Cubic Nb2Cd3As4 from first principles

The formula and the starting structure were drawn at random, so another structure may well be more stable.

How was it computed?
We optimised the atoms and lattice with plane-wave r2SCAN in VASP, keeping the symmetry. For comparison we relaxed it with PBEsol (VASP) and the machine-learned potential MACE-MPA-0.

Computing times, on virtual CPUs of a shared AMD EPYC server
Method | k-points | One run
r2SCAN (VASP) | 5×5×5 | not given
r2SCAN (GPAW) | 5×5×5 | 2.5 min on 2 CPUs
PBEsol (VASP) | 5×5×5 | not given
MS2 (VASP) | 5×5×5 | not given
MACE-MPA-0 | n/a | under 1 s on 1 CPU
One run is the wall time to compute the 9-atom cell from scratch, at fixed geometry with those k-points, plus any analysis of its bands, orbitals and charges, which differs between methods.

A machine-learned potential finds that this structure, once disturbed, distorts and gains at least 22 meV per atom. The density of states is a broadened average over interpolated bands, and can be 20% or more from the value at the Fermi level itself.

Where are the atoms?
{"space_group": "P-43m (No. 215)", "abc_angstrom": [6.022, 6.022, 6.022], "angles": [90, 90, 90], "sites": [["As", "4e", 0.2569, 0.2569, 0.2569], ["Nb", "1a", 0, 0, 0], ["Nb", "1b", 0.5, 0.5, 0.5], ["Cd", "3d", 0, 0, 0.5]]}

What does the calculation predict?
Formation energy (eV/atom): r2SCAN gives −0.030, PBEsol gives 0.091, MACE-MPA-0 gives −0.001
Volume per atom (Å³): r2SCAN gives 24.27, PBEsol gives 23.72, MACE-MPA-0 gives 24.75
Bulk modulus (GPa): MACE-MPA-0 gives 59
Density of states at E_F (states/eV per atom): r2SCAN gives 0.67, PBEsol gives 0.70

It has no band gap in r2SCAN, and the states at the Fermi level are mainly Nb d.

What is known of its stability?
At 0 K, MACE-MPA-0 finds it unstable, with imaginary vibration at the zone centre (down to 31i cm⁻¹).